Relaxed surfaces of CuSbSe (Pmn21)

Miller indices refer to the conventional cell with roughly a = 3.9 Å, b = 5.2 Å, c = 6.4 Å. A slab's termination, or an adsorbate's site, needn't be the most stable one. Unless it was free, the lattice is the bulk crystal's, which may come from another functional.

A (110) slab with H added as an adsorbate (6 Cu, 1 H, 6 Sb and 6 Se atoms), relaxed in r2SCAN with the first 9 atoms held:
19
Lattice="6.3647 0 0 0 6.5092 0 0 0 21.7439" pbc="T T F"
Se 4.019 2.229 5.829
Sb 5.514 5.667 6.179
Cu 6.354 1.628 6.476
Cu 3.24 4.418 6.82
Sb 2.486 0.491 7.012
Se 0.831 3.809 7.076
Sb 5.427 0.875 8.793
Se 3.959 4.22 9.179
Cu 6.287 3.517 9.569
Cu 3.095 0.087 9.712
Se 0.728 5.868 10.15
Sb 2.262 2.742 10.446
H 5.766 2.929 11.185
Se 3.934 6.309 12.165
Cu 6.342 5.754 12.51
Cu 3.065 1.933 12.886
Sb 5.499 3.145 12.96
Sb 2.244 4.43 13.02
Se 0.816 1.284 13.66

A (110) slab with H added as an adsorbate (6 Cu, 1 H, 6 Sb and 6 Se atoms), relaxed in r2SCAN with the first 9 atoms held:
19
Lattice="6.3647 0 0 0 6.5092 0 0 0 21.7439" pbc="T T F"
Se 4.019 2.229 5.829
Sb 5.514 5.667 6.179
Cu 6.354 1.628 6.476
Cu 3.24 4.418 6.82
Sb 2.486 0.491 7.012
Se 0.831 3.809 7.076
Sb 5.427 0.875 8.793
Se 3.959 4.22 9.179
Cu 6.287 3.517 9.569
Cu 3.105 0.036 9.667
Se 0.764 5.892 10.1
Sb 2.25 2.501 10.169
Sb 5.574 3.31 12.198
Se 4.031 0.049 12.273
Cu 0.051 5.903 12.515
Cu 3.064 2.321 12.655
Sb 2.327 4.785 13.211
Se 0.812 1.613 13.394
H 2.601 5.115 14.874

A (110) slab (6 Cu, 6 Sb and 6 Se atoms), relaxed in r2SCAN with the first 9 atoms held:
18
Lattice="6.3647 0 0 0 6.5092 0 0 0 21.7439" pbc="T T F"
Se 4.019 2.229 5.829
Sb 5.514 5.667 6.179
Cu 6.354 1.628 6.476
Cu 3.24 4.418 6.82
Sb 2.486 0.491 7.012
Se 0.831 3.809 7.076
Sb 5.427 0.875 8.793
Se 3.959 4.22 9.179
Cu 6.287 3.517 9.569
Cu 3.105 0.091 9.675
Se 0.774 5.9 10.063
Sb 2.247 2.739 10.45
Sb 5.659 3.11 12.227
Se 4.006 6.303 12.169
Cu 0.049 5.695 12.42
Cu 3.169 1.97 12.766
Sb 2.322 4.438 13.053
Se 0.829 1.379 13.411
